Relaxed structures from a DFT study of interstitial C in HfZrO4 (P21)

They can include metastable forms and reference structures, such as a clean host or a free molecule. Learned potentials proposed many of the starting structures, and made any amorphous part.

A periodic cell (CHf16O64Zr16, charge +3, atomic moments summing to 0.8 μB), relaxed in r2SCAN:
97
Lattice="-0.0046 0 10.5321 10.0993 0 5.2652 -0.0023 10.1551 5.266" pbc="T T T"
O 2.104 0.688 2.225
Zr 1.202 2.904 2.281
O 2.93 3.293 3.327
C 1.726 1.075 3.469
O 0.415 1.072 3.832
O 5.156 1.288 3.875
O 0.142 6.327 3.874
O 0.193 3.789 4.008
O 2.615 0.792 4.446
O 2.811 5.88 4.519
O 7.881 0.755 4.575
Hf 3.923 2.654 5.115
Hf 1.166 5.087 5.416
Hf 6.204 0.034 5.45
O 2.198 3.297 5.938
O 7.209 3.267 5.926
O 2.26 8.473 6.017
O 4.794 1.297 6.44
O 4.849 6.359 6.448
O 9.991 1.36 6.476
O 4.851 3.847 6.615
O 2.162 5.826 7.142
O 7.205 5.786 7.14
O 2.156 0.694 7.177
O 7.182 0.734 7.185
Zr 1.176 2.554 7.71
Zr 6.227 2.588 7.699
Zr 1.203 7.631 7.733
Zr 6.288 7.58 7.719
Zr 3.856 5.109 8.033
Zr 4.087 10.047 7.983
Zr 3.866 0.021 8.087
Zr 8.879 5.107 8.056
O 2.906 3.245 8.562
O 7.945 3.25 8.593
O 7.934 8.324 8.622
O 2.901 8.397 8.627
O 0.161 1.265 9.108
O 5.25 1.292 9.12
O 0.155 6.344 9.074
O 5.215 6.375 9.121
O 0.196 3.813 9.267
O 5.256 3.841 9.279
O 5.27 8.91 9.307
O 0.17 8.839 9.383
O 8.007 0.764 9.806
O 7.857 5.837 9.803
O 2.821 5.879 9.782
O 2.822 0.769 9.899
Hf 3.908 2.562 10.309
Hf 3.868 7.624 10.343
Hf 8.873 2.601 10.385
Hf 8.887 7.609 10.382
Hf 1.119 5.162 10.586
Hf 6.279 0.016 10.651
Hf 6.181 5.111 10.679
Hf 1.044 9.977 10.931
O 2.2 3.343 11.127
O 7.235 3.306 11.216
O 7.245 8.414 11.246
O 2.189 8.287 11.285
O 4.829 1.254 11.706
O 9.854 1.267 11.727
O 4.809 6.366 11.724
O 9.902 6.364 11.715
O 4.854 3.815 11.892
O 9.907 3.817 11.883
O 4.837 8.917 11.916
O 9.941 8.911 11.95
O 7.159 0.718 12.446
O 7.183 5.819 12.413
O 2.068 5.651 12.459
Zr 6.204 2.563 12.986
Zr 6.186 7.635 12.98
Zr 1.194 7.535 13.07
Zr 3.867 5.109 13.307
Zr 8.889 5.086 13.273
Zr 8.835 10.091 13.276
Zr 8.852 0.022 13.359
O 7.926 3.243 13.836
O 7.902 8.342 13.856
O 2.872 8.351 13.889
O 5.22 6.371 14.386
O 5.254 3.846 14.556
O 0.171 8.875 14.645
O 5.232 8.911 14.591
O 7.891 5.815 15.054
Hf 8.91 2.567 15.593
Hf 3.863 7.629 15.619
Hf 8.891 7.575 15.61
Hf 6.214 5.105 15.924
Hf 1.1 10.151 15.907
O 7.286 8.394 16.486
O 9.903 6.394 16.974
O 9.801 3.926 17.069
O 4.959 8.865 17.162
O 9.904 8.852 17.32

A periodic cell (CHf16O64Zr16, charge +3, atomic moments summing to 0.7 μB), relaxed in r2SCAN:
97
Lattice="-0.0046 0 10.5321 10.0993 0 5.2652 -0.0023 10.1551 5.266" pbc="T T T"
O 2.291 0.73 1.807
Zr 1.151 2.637 2.497
O 2.883 3.256 3.355
O 0.222 1.286 3.865
O 5.254 1.266 3.884
O 0.16 6.347 3.866
O 0.194 3.833 4.044
O 2.823 5.852 4.548
O 2.831 0.727 4.583
O 7.917 0.742 4.576
Hf 3.869 2.55 5.107
Hf 1.157 5.098 5.43
Hf 1.149 0.001 5.481
Hf 6.261 0.002 5.484
O 2.18 3.286 5.968
O 7.246 3.278 5.958
O 2.131 8.388 5.974
O 4.854 1.265 6.466
O 9.916 1.285 6.506
O 4.839 6.357 6.454
O 4.851 3.812 6.646
O 7.191 0.71 7.224
O 2.144 5.822 7.174
O 7.193 5.783 7.171
O 2.156 0.725 7.271
Zr 1.149 2.566 7.716
Zr 6.231 2.566 7.724
Zr 1.156 7.626 7.727
Zr 6.235 7.578 7.751
Zr 3.871 5.14 8.001
Zr 8.906 5.094 8.043
Zr 8.907 0.038 8.116
Zr 3.948 10.002 8.318
O 7.957 3.231 8.599
O 2.88 3.268 8.59
O 7.872 8.363 8.621
O 2.883 8.258 8.663
O 0.169 1.244 9.133
O 0.2 6.356 9.143
O 5.209 6.375 9.134
O 5.131 1.339 9.17
O 0.191 3.808 9.322
O 5.3 3.902 9.262
O 0.203 8.907 9.335
O 5.223 8.857 9.452
O 7.878 5.818 9.803
O 7.901 0.753 9.857
O 2.887 5.728 9.852
O 2.813 0.754 10.124
Hf 3.909 2.815 10.261
Hf 8.919 2.571 10.36
Hf 3.846 7.536 10.437
Hf 8.848 7.569 10.359
Hf 1.164 5.08 10.702
Hf 6.239 5.103 10.72
O 7.231 3.279 11.24
O 2.197 3.294 11.252
O 7.223 8.338 11.259
O 2.199 8.372 11.265
C 3.266 0.604 11.392
O 4.457 1.227 11.682
O 9.867 1.282 11.749
O 9.887 6.368 11.746
O 4.862 6.329 11.768
O 4.874 3.796 11.905
O 9.891 3.828 11.914
O 9.846 8.903 11.931
O 4.868 8.874 12.003
O 7.053 0.749 12.45
O 2.161 5.816 12.442
O 7.22 5.79 12.455
Zr 1.167 7.618 13.01
Zr 6.246 7.607 13.046
Zr 6.273 2.611 13.06
Zr 8.832 0.013 13.295
Zr 3.849 5.089 13.342
Zr 8.935 5.111 13.337
Zr 3.903 10.142 13.283
O 7.941 3.262 13.888
O 2.823 8.411 13.932
O 7.926 8.366 13.91
O 5.205 6.359 14.41
O 5.236 3.818 14.586
O 0.07 8.86 14.569
O 5.192 8.908 14.637
O 7.891 5.843 15.081
Hf 8.929 2.558 15.645
Hf 3.822 7.623 15.644
Hf 8.95 7.618 15.634
Hf 0.882 10.058 15.918
Hf 6.216 5.091 15.954
Hf 6.281 10.073 15.957
O 7.282 8.386 16.505
O 9.895 6.354 17.003
O 9.905 3.826 17.187
O 9.907 8.897 17.214
O 4.921 8.883 17.277

A periodic cell (CHf16O64Zr16, charge +1, atomic moments summing to 0.7 μB), relaxed in r2SCAN:
97
Lattice="-0.0046 0 10.5321 10.0993 0 5.2652 -0.0023 10.1551 5.266" pbc="T T T"
O 2.127 0.729 1.863
Zr 1.158 2.583 2.487
Zr 3.835 0.027 2.777
O 2.923 3.18 3.29
O 0.177 1.293 3.871
O 5.213 1.271 3.858
O 0.206 6.408 3.898
O 0.222 3.856 4.078
O 2.835 0.722 4.549
O 7.869 0.787 4.556
O 3.039 5.572 4.596
Hf 3.87 2.562 5.079
Hf 1.149 0.039 5.431
Hf 6.204 0.029 5.42
Hf 1.228 5.153 5.46
O 2.074 7.498 5.761
O 2.18 3.25 5.938
O 7.238 3.256 5.985
O 4.819 1.276 6.477
O 9.787 1.366 6.517
O 4.92 6.264 6.54
O 4.867 3.784 6.676
O 2.13 0.701 7.187
O 7.162 0.684 7.205
O 7.233 5.772 7.205
O 2.072 5.621 7.312
Zr 1.198 2.612 7.709
Zr 6.239 2.549 7.757
Zr 1.115 7.575 7.806
Zr 6.243 7.617 7.779
Zr 8.914 0.026 8.054
Zr 3.877 0.094 8.051
Zr 3.865 5.064 8.096
Zr 8.922 5.106 8.105
O 2.857 8.313 8.542
O 2.911 3.265 8.61
O 7.953 3.266 8.617
O 7.928 8.341 8.598
O 5.224 1.288 9.137
O 0.116 1.383 9.104
O 0.154 6.375 9.165
O 5.225 6.364 9.159
O 5.254 3.824 9.337
O 0.196 3.865 9.322
O 0.183 8.903 9.333
O 5.215 8.898 9.336
O 2.793 0.902 9.728
O 7.888 0.738 9.828
O 7.903 5.864 9.844
O 2.84 5.846 9.862
Hf 3.868 2.574 10.369
Hf 8.937 2.574 10.369
Hf 3.861 7.63 10.362
Hf 8.946 7.672 10.371
Hf 1.08 0.275 10.617
Hf 6.2 -0.001 10.684
Hf 1.164 5.1 10.716
Hf 6.233 5.098 10.704
O 2.176 3.311 11.231
O 7.254 3.29 11.232
O 7.256 8.401 11.222
O 2.188 8.375 11.305
O 4.815 1.254 11.713
O 9.888 1.303 11.737
O 4.845 6.371 11.73
O 9.839 6.381 11.776
O 4.875 3.807 11.922
O 9.917 3.845 11.912
O 4.806 8.895 11.942
O 10.053 8.944 11.896
O 7.151 0.684 12.435
O 2.143 5.836 12.49
O 7.185 5.802 12.453
Zr 1.031 7.642 12.924
Zr 6.218 2.542 12.993
Zr 6.231 7.652 12.952
Zr 8.875 0.065 13.316
Zr 3.856 5.049 13.304
Zr 8.901 5.1 13.308
O 7.955 8.314 13.844
O 7.923 3.264 13.861
O 2.652 8.307 14.23
O 5.312 6.337 14.384
O 5.202 8.895 14.538
O 0.1 9.001 14.542
O 5.271 3.792 14.583
O 7.92 5.787 15.118
Hf 8.904 2.616 15.609
Hf 8.872 7.638 15.615
C 2.236 8.631 15.572
Hf 4.144 7.436 15.665
Hf 6.27 5.011 15.981
O 7.162 8.312 16.454
O 9.879 6.392 17.015
O 9.823 8.926 17.144
O 9.909 3.871 17.201
O 4.831 8.837 17.199

A periodic cell (CHf16O64Zr16), relaxed in r2SCAN:
97
Lattice="-0.0046 0 10.5321 10.0993 0 5.2652 -0.0023 10.1551 5.266" pbc="T T T"
O 2.157 0.689 1.905
Zr 1.227 2.5 2.445
Zr 3.864 0.075 2.809
O 2.926 3.212 3.315
O 0.235 1.247 3.871
O 5.252 1.321 3.859
O 0.193 6.367 3.908
O 0.275 3.797 4.077
O 2.858 0.743 4.574
O 7.934 0.769 4.562
O 2.892 5.8 4.59
Hf 3.882 2.551 5.102
Hf 1.183 5.104 5.447
Hf 6.265 0.055 5.454
O 7.182 3.116 5.835
O 2.188 3.277 5.95
O 2.174 8.327 5.938
O 9.918 1.247 6.453
O 4.877 1.299 6.473
O 5.002 6.401 6.493
O 4.788 3.823 6.606
O 2.18 0.713 7.186
O 7.202 0.676 7.215
O 2.178 5.815 7.184
O 7.039 4.947 7.429
Zr 1.215 2.571 7.713
Zr 6.3 2.633 7.701
Zr 1.181 7.642 7.735
Zr 6.182 7.874 7.82
Zr 9.122 4.913 7.992
Zr 3.913 5.141 8.044
Zr 3.899 0.035 8.052
Zr 8.921 0.024 8.079
C 7.462 6.155 8.067
O 8.135 2.985 8.554
O 2.908 3.288 8.595
O 2.879 8.362 8.605
O 7.896 8.533 8.728
O 0.211 1.288 9.121
O 5.275 1.315 9.115
O 0.162 6.353 9.097
O 5.161 6.447 9.167
O 0.215 3.826 9.273
O 5.255 3.86 9.306
O 0.191 8.881 9.342
O 5.191 8.991 9.362
O 7.699 5.853 9.549
O 2.875 0.75 9.823
O 2.848 5.846 9.825
O 7.95 0.672 9.88
Hf 3.895 2.556 10.323
Hf 8.959 7.689 10.346
Hf 8.946 2.511 10.37
Hf 3.857 7.664 10.37
Hf 1.2 5.068 10.644
Hf 1.191 -0.001 10.681
Hf 6.216 0.035 10.68
Hf 6.122 5.108 10.727
Hf 1.176 10.15 10.703
O 2.235 3.265 11.213
O 7.259 3.323 11.174
O 2.177 8.35 11.246
O 7.245 8.353 11.237
O 4.862 1.327 11.727
O 9.931 1.273 11.734
O 9.861 6.35 11.707
O 4.801 6.38 11.765
O 4.869 3.846 11.913
O 9.923 3.831 11.923
O 4.87 8.912 11.929
O 9.904 8.886 11.918
O 7.217 5.803 12.386
O 7.194 0.739 12.451
O 2.12 5.736 12.481
Zr 6.24 2.571 12.978
Zr 1.179 7.611 13.004
Zr 6.236 7.655 12.995
Zr 8.926 0.049 13.327
Zr 3.849 5.104 13.336
Zr 8.921 5.098 13.313
O 7.96 3.267 13.829
O 2.906 8.314 13.871
O 7.947 8.296 13.89
O 5.244 6.361 14.391
O 5.241 3.837 14.562
O 0.206 8.909 14.58
O 5.26 8.91 14.58
O 7.888 5.796 15.193
Hf 8.949 2.526 15.586
Hf 3.898 7.634 15.629
Hf 8.91 7.625 15.663
Hf 6.183 5.026 15.939
O 7.235 8.391 16.539
O 9.96 6.322 16.945
O 9.976 3.736 17.082
O 4.762 8.971 17.135
O 9.898 8.873 17.219

A periodic cell (CHf16O64Zr16, charge -1, atomic moments summing to 0.7 μB), relaxed in r2SCAN:
97
Lattice="-0.0046 0 10.5321 10.0993 0 5.2652 -0.0023 10.1551 5.266" pbc="T T T"
O 2.356 1.113 2.054
Zr 1.111 2.731 2.499
O 2.851 3.299 3.408
O 0.224 1.324 3.877
O 5.265 1.271 3.932
O 0.172 6.362 3.884
O 0.161 3.863 4.089
O 7.914 0.7 4.588
O 2.872 5.765 4.588
O 2.901 0.668 4.658
Hf 3.869 2.514 5.111
Hf 1.171 0.007 5.436
Hf 1.176 5.109 5.481
O 2.063 8.109 5.803
O 2.174 3.24 5.982
O 7.22 3.242 5.968
O 4.847 1.259 6.512
O 9.948 1.327 6.482
O 4.84 6.316 6.482
O 4.855 3.789 6.699
O 2.117 0.665 7.236
O 7.224 0.683 7.2
O 2.132 5.715 7.237
O 7.18 5.762 7.2
C 1.857 10.009 7.45
Zr 1.169 2.546 7.743
Zr 6.204 7.589 7.74
Zr 1.242 7.735 7.703
Zr 6.216 2.52 7.764
Zr 8.993 0.023 8.041
Zr 3.849 5.075 8.107
Zr 8.885 5.12 8.09
Zr 3.892 10.002 8.136
O 2.889 3.179 8.632
O 7.944 3.233 8.605
O 3.075 7.965 8.588
O 7.925 8.279 8.594
O 5.206 1.243 9.143
O 0.142 1.278 9.121
O 0.209 6.388 9.142
O 5.28 6.293 9.177
O 0.186 3.822 9.336
O 0.162 8.905 9.337
O 5.226 3.763 9.375
O 5.266 8.857 9.358
O 7.911 0.734 9.832
O 2.823 0.662 9.914
O 2.9 5.703 9.917
O 7.895 5.758 9.865
Hf 3.835 2.5 10.421
Hf 8.913 2.543 10.374
Hf 3.893 7.55 10.412
Hf 8.883 7.594 10.364
Hf 6.208 5.034 10.734
Hf 1.148 5.112 10.696
Hf 6.218 10.151 10.734
O 7.234 3.239 11.246
O 2.166 3.332 11.249
O 2.174 8.312 11.192
O 7.159 8.277 11.207
O 4.896 1.239 11.727
O 9.889 1.275 11.735
O 4.848 6.306 11.778
O 9.896 6.358 11.768
O 9.699 8.862 11.812
O 9.899 3.814 11.943
O 4.843 3.768 11.971
O 4.842 8.875 11.954
O 7.194 0.669 12.47
O 2.11 5.768 12.49
O 7.202 5.758 12.48
Zr 6.206 2.506 13.027
Zr 1.161 7.624 12.994
Zr 6.236 7.618 13.013
Zr 8.938 5.109 13.341
Zr 3.845 5.067 13.357
Zr 3.848 10.144 13.351
O 2.901 8.28 13.842
O 7.929 3.232 13.88
O 7.934 8.321 13.873
O 5.23 6.333 14.419
O 0.155 8.877 14.54
O 5.223 3.801 14.614
O 5.239 8.873 14.597
O 7.9 5.802 15.117
Hf 8.905 2.539 15.622
Hf 3.87 7.576 15.616
Hf 8.912 7.623 15.621
Hf 1.075 10.075 15.928
Hf 6.207 5.049 15.979
Hf 6.224 10.141 15.957
O 7.23 8.334 16.505
O 9.876 6.382 17.02
O 9.841 3.876 17.178
O 4.835 8.839 17.171
O 9.902 8.897 17.181
Zr 8.9 10.153 18.582

A periodic cell (CHf16O64Zr16, charge -1, atomic moments summing to 0.6 μB), relaxed in r2SCAN:
97
Lattice="-0.0046 0 10.5321 10.0993 0 5.2652 -0.0023 10.1551 5.266" pbc="T T T"
O 2.154 0.739 1.941
Zr 1.196 2.599 2.459
Zr 3.878 0.023 2.805
O 2.911 3.265 3.351
O 0.207 1.347 3.885
O 5.247 1.277 3.881
O 0.194 6.396 3.863
O 0.207 3.871 4.045
O 7.927 0.705 4.616
O 2.875 0.76 4.575
O 2.854 5.833 4.575
Hf 3.898 2.547 5.104
Hf 1.181 5.115 5.43
Hf 6.236 0.023 5.48
Hf 1.202 0.078 5.46
O 7.073 2.961 5.98
O 2.212 3.285 5.952
O 2.214 8.389 5.975
O 4.813 1.262 6.505
O 9.885 1.361 6.471
O 4.831 6.383 6.521
O 4.842 3.82 6.688
O 2.163 0.704 7.221
O 2.147 5.794 7.21
O 7.156 0.634 7.272
O 7.158 5.745 7.263
Zr 1.22 2.573 7.739
Zr 6.243 7.64 7.745
Zr 1.194 7.669 7.727
Zr 6.218 2.522 7.791
Zr 3.878 0.011 8.091
Zr 8.933 0.092 8.057
Zr 3.867 5.119 8.095
Zr 8.921 5.132 8.065
O 2.974 3.223 8.587
O 7.97 3.251 8.581
O 2.921 8.33 8.61
O 7.965 8.332 8.615
O 0.189 1.316 9.168
O 5.233 1.267 9.174
O 0.398 3.819 9.231
O 0.16 6.441 9.155
O 5.244 6.375 9.167
O 0.26 8.995 9.313
O 5.264 3.841 9.351
O 5.257 8.91 9.361
O 2.838 5.842 9.843
O 2.849 0.76 9.854
O 7.93 0.779 9.866
O 7.93 5.829 9.865
Hf 3.872 2.571 10.376
Hf 8.947 2.589 10.361
Hf 3.889 7.637 10.388
Hf 8.939 7.661 10.37
Hf 6.24 0.023 10.724
Hf 1.149 0.067 10.711
Hf 1.108 5.136 10.68
Hf 6.236 5.105 10.724
O 2.213 3.324 11.238
O 7.246 3.293 11.208
O 2.202 8.392 11.232
O 7.249 8.333 11.252
O 9.917 1.33 11.75
O 4.866 6.365 11.747
O 9.946 6.415 11.72
O 4.853 1.299 11.754
O 4.871 3.833 11.935
O 9.948 3.847 11.887
O 9.921 8.951 11.938
O 4.883 8.879 11.977
O 7.18 0.701 12.479
O 2.138 5.827 12.453
O 7.212 5.757 12.515
Zr 6.235 2.549 12.991
Zr 1.189 7.674 13.012
Zr 6.272 7.629 13.059
Zr 8.984 5.048 13.3
Zr 3.858 5.112 13.317
Zr 8.908 0.089 13.375
O 8.076 3.023 13.717
O 2.9 8.333 13.888
O 7.971 8.436 13.894
O 5.187 6.353 14.39
O 5.268 3.803 14.577
O 0.205 8.936 14.605
O 5.259 8.889 14.634
O 7.732 6.235 15.175
C 8.216 4.964 15.343
Hf 8.869 2.684 15.601
Hf 3.89 7.619 15.649
Hf 9.002 7.829 15.655
Hf 6.197 4.963 16.035
O 7.291 8.445 16.55
O 9.864 6.445 17.008
O 9.94 3.87 17.198
O 4.885 8.913 17.22
O 9.944 8.979 17.214

A periodic cell (CHf16O64Zr16, charge -2), relaxed in r2SCAN:
97
Lattice="-0.0046 0 10.5321 10.0993 0 5.2652 -0.0023 10.1551 5.266" pbc="T T T"
O 1.693 0.151 2.302
Zr 1.223 2.524 2.442
O 2.817 3.383 3.449
O 5.22 1.259 3.85
O 0.184 6.375 3.849
O 0.124 1.349 3.925
O 0.135 3.879 4.143
O 2.832 0.798 4.535
O 7.893 0.757 4.561
O 2.859 5.847 4.588
Hf 3.867 2.548 5.092
Hf 6.233 0 5.417
Hf 1.157 0.05 5.402
Hf 1.202 5.087 5.448
O 2.204 8.329 5.921
O 2.22 3.307 6.021
O 7.249 3.271 5.993
O 4.858 1.265 6.44
O 9.845 1.281 6.481
O 4.866 6.341 6.456
O 4.868 3.798 6.714
O 2.154 0.739 7.103
O 7.189 0.673 7.199
O 2.163 5.793 7.219
O 7.206 5.77 7.205
Zr 6.227 7.611 7.731
Zr 1.202 7.672 7.705
Zr 1.191 2.542 7.759
Zr 6.2 2.533 7.792
Zr 8.944 0.036 8.048
Zr 3.839 10.129 8.027
Zr 3.853 5.042 8.121
Zr 8.922 5.085 8.089
O 7.922 3.249 8.624
O 2.965 8.231 8.594
O 7.961 8.307 8.585
O 2.865 3.221 8.675
O 5.181 1.222 9.09
O 5.235 6.315 9.123
O 0.174 6.394 9.107
O 0.163 1.3 9.153
O 0.188 8.915 9.302
O 5.301 8.862 9.312
O 0.194 3.847 9.367
O 5.223 3.763 9.384
O 2.76 0.655 9.576
O 7.894 0.756 9.811
O 7.882 5.805 9.845
O 2.839 5.851 9.836
Hf 3.89 7.61 10.349
Hf 8.924 7.605 10.341
Hf 8.935 2.574 10.387
Hf 3.664 2.286 10.481
Hf 6.193 5.019 10.711
Hf 1.171 5.14 10.718
O 7.241 8.341 11.207
O 2.208 8.407 11.198
O 7.278 3.299 11.272
O 2.273 3.535 11.277
O 5.068 1.299 11.648
O 4.861 6.331 11.714
O 9.928 6.348 11.719
O 9.89 1.292 11.755
O 4.878 8.861 11.886
O 9.835 8.85 11.867
O 4.912 3.806 12.045
O 9.938 3.814 11.985
C 2.514 1.112 12.085
O 7.257 0.665 12.454
O 7.229 5.8 12.461
O 2.16 5.888 12.463
Zr 6.244 2.521 13.014
Zr 6.246 7.612 12.975
Zr 1.178 7.667 12.985
Zr 3.865 10.141 13.245
Zr 8.937 0.016 13.333
Zr 3.841 5.082 13.319
Zr 8.926 5.097 13.331
O 2.926 8.284 13.826
O 7.948 3.263 13.894
O 7.937 8.336 13.869
O 5.238 6.331 14.378
O 5.239 3.796 14.646
O 0.207 8.9 14.555
O 5.265 8.87 14.555
O 7.902 5.814 15.112
Hf 8.922 2.572 15.642
Hf 3.902 7.609 15.599
Hf 8.93 7.63 15.609
Hf 6.262 10.13 15.927
Hf 6.224 5.064 15.986
Hf 1.161 10.136 16.007
O 7.246 8.32 16.488
O 9.885 6.384 17.003
O 9.926 3.827 17.218
O 4.865 8.877 17.159
O 9.906 8.918 17.155

A periodic cell (CHf16O64Zr16, charge -2), relaxed in r2SCAN:
97
Lattice="-0.0046 0 10.5321 10.0993 0 5.2652 -0.0023 10.1551 5.266" pbc="T T T"
O 2.15 0.647 1.947
Zr 1.244 2.655 2.416
Zr 3.867 0.004 2.821
O 3.098 2.858 3.276
O 5.298 1.23 3.888
O 0.21 1.305 3.866
O 0.19 6.498 3.909
O 0.039 3.789 4.155
O 2.915 0.621 4.63
O 7.912 0.694 4.577
O 2.941 5.827 4.665
Hf 3.913 2.476 5.126
Hf 1.186 5.086 5.319
Hf 1.156 0.046 5.408
O 7.151 3.205 5.899
O 2.187 3.251 5.863
O 2.197 8.347 5.955
O 4.858 1.238 6.49
O 9.917 1.283 6.468
O 4.868 6.354 6.495
O 4.843 3.813 6.659
O 2.13 0.709 7.199
O 7.216 0.694 7.191
O 2.126 5.743 7.185
O 7.248 5.766 7.168
Zr 1.169 2.587 7.71
Zr 6.249 2.563 7.718
Zr 1.181 7.607 7.715
Zr 6.268 7.574 7.746
Zr 9.096 5.083 8.046
Zr 3.858 0.004 8.065
Zr 8.949 0.04 8.054
Zr 3.844 5.083 8.058
O 2.926 3.203 8.537
O 7.919 3.22 8.591
O 2.899 8.263 8.598
O 7.952 8.357 8.592
O 0.178 1.324 9.117
O 5.246 1.271 9.133
O 5.207 6.338 9.123
O 0.151 6.385 9.102
O 0.193 3.848 9.286
O 5.248 3.819 9.308
O 0.198 8.911 9.316
O 5.233 8.857 9.359
O 2.88 0.698 9.829
O 7.906 0.701 9.834
O 7.892 5.857 9.804
O 2.834 5.739 9.872
Hf 3.9 2.518 10.322
Hf 8.861 2.526 10.378
Hf 3.852 7.595 10.386
Hf 8.921 7.645 10.366
Hf 1.193 0.036 10.73
Hf 6.221 5.103 10.677
Hf 6.225 10.121 10.717
Hf 1.151 4.988 10.793
O 2.104 3.062 11.053
O 7.198 3.284 11.226
O 7.227 8.337 11.231
O 2.176 8.396 11.23
O 4.845 1.258 11.733
O 9.894 1.312 11.739
O 4.877 6.349 11.706
O 9.901 6.355 11.704
O 4.799 3.796 11.888
O 9.915 3.829 11.929
O 9.912 8.894 11.927
O 4.848 8.864 11.955
O 7.2 0.743 12.437
O 7.206 5.765 12.444
O 2.209 6.076 12.454
Zr 6.176 2.567 12.994
C 1.584 4.888 13.019
Zr 6.201 7.577 13.016
Zr 1.117 7.81 13.006
Zr 8.894 0.068 13.333
Zr 8.939 5.101 13.306
Zr 3.729 4.906 13.393
O 7.924 3.23 13.838
O 7.936 8.319 13.853
O 2.867 8.364 13.897
O 5.257 6.356 14.436
O 5.228 3.805 14.597
O 5.238 8.899 14.598
O 0.172 8.983 14.596
O 7.906 5.802 15.087
Hf 8.889 2.541 15.589
Hf 3.896 7.618 15.633
Hf 8.921 7.62 15.594
Hf 6.223 5.09 15.972
Hf 6.216 10.138 15.975
O 7.235 8.342 16.485
O 9.685 3.76 17.044
O 9.908 6.42 16.998
O 4.881 8.88 17.225
O 9.865 8.967 17.162

A periodic cell (CHf16O64Zr16, charge +2), relaxed in r2SCAN:
97
Lattice="-0.0046 0 10.5321 10.0993 0 5.2652 -0.0023 10.1551 5.266" pbc="T T T"
O 2.118 0.714 1.863
Zr 1.148 2.583 2.503
Zr 3.832 0.028 2.79
O 2.906 3.206 3.308
O 0.173 1.281 3.877
O 5.213 1.268 3.866
O 0.231 6.398 3.901
O 0.212 3.84 4.08
O 2.83 0.729 4.551
O 7.875 0.777 4.552
O 3.004 5.663 4.58
Hf 3.874 2.555 5.084
Hf 1.147 0.037 5.435
Hf 6.206 0.03 5.418
Hf 1.22 5.106 5.456
O 2.229 7.721 5.834
O 2.186 3.261 5.948
O 7.233 3.238 5.995
O 4.82 1.276 6.481
O 9.765 1.384 6.532
O 4.94 6.256 6.522
O 4.869 3.776 6.683
O 2.128 0.708 7.199
O 7.149 0.669 7.211
O 7.241 5.772 7.208
O 2.108 5.681 7.272
Zr 1.189 2.607 7.71
Zr 6.239 2.544 7.771
Zr 1.112 7.595 7.831
Zr 6.241 7.618 7.776
Zr 3.887 0.11 8.028
Zr 8.907 0.026 8.055
Zr 3.862 5.055 8.091
Zr 8.921 5.099 8.109
O 2.901 3.256 8.613
O 7.949 3.265 8.622
O 2.854 8.322 8.57
O 7.937 8.332 8.587
O 5.217 1.278 9.143
O 0.105 1.381 9.105
O 5.225 6.356 9.148
O 0.155 6.372 9.164
O 5.248 3.815 9.342
O 0.195 3.862 9.317
O 0.182 8.898 9.338
O 5.221 8.895 9.319
O 7.879 0.731 9.827
O 2.803 0.861 9.763
O 7.91 5.858 9.845
O 2.838 5.837 9.857
Hf 3.865 2.565 10.375
Hf 8.923 2.558 10.37
Hf 3.865 7.621 10.357
Hf 8.936 7.653 10.366
Hf 1.04 0.32 10.634
Hf 6.191 0.001 10.684
Hf 1.166 5.085 10.712
Hf 6.232 5.086 10.701
O 2.164 3.285 11.235
O 7.248 3.281 11.241
O 7.255 8.398 11.212
O 2.201 8.379 11.329
O 4.816 1.254 11.727
O 9.886 1.298 11.743
O 4.852 6.364 11.731
O 9.898 6.395 11.756
O 4.869 3.802 11.927
O 9.913 3.844 11.914
O 4.805 8.891 11.932
O 10.047 8.95 11.891
O 7.147 0.677 12.434
O 7.208 5.812 12.436
O 2.15 5.84 12.481
Zr 1.025 7.624 12.896
Zr 6.248 7.653 12.928
Zr 6.21 2.542 12.997
Zr 8.863 0.058 13.306
Zr 3.853 5.041 13.302
Zr 8.904 5.101 13.305
O 7.966 8.302 13.837
O 7.912 3.278 13.869
O 2.688 8.362 14.314
O 5.337 6.311 14.372
O 5.211 8.879 14.514
O 0.115 8.972 14.533
O 5.255 3.792 14.591
O 7.933 5.773 15.122
C 2.07 8.654 15.485
Hf 8.893 2.625 15.605
Hf 4.22 7.401 15.632
Hf 8.86 7.633 15.613
Hf 6.296 4.983 15.989
O 7.138 8.303 16.446
O 9.887 6.398 17.018
O 9.82 8.916 17.14
O 9.91 3.876 17.204
O 4.787 8.835 17.161
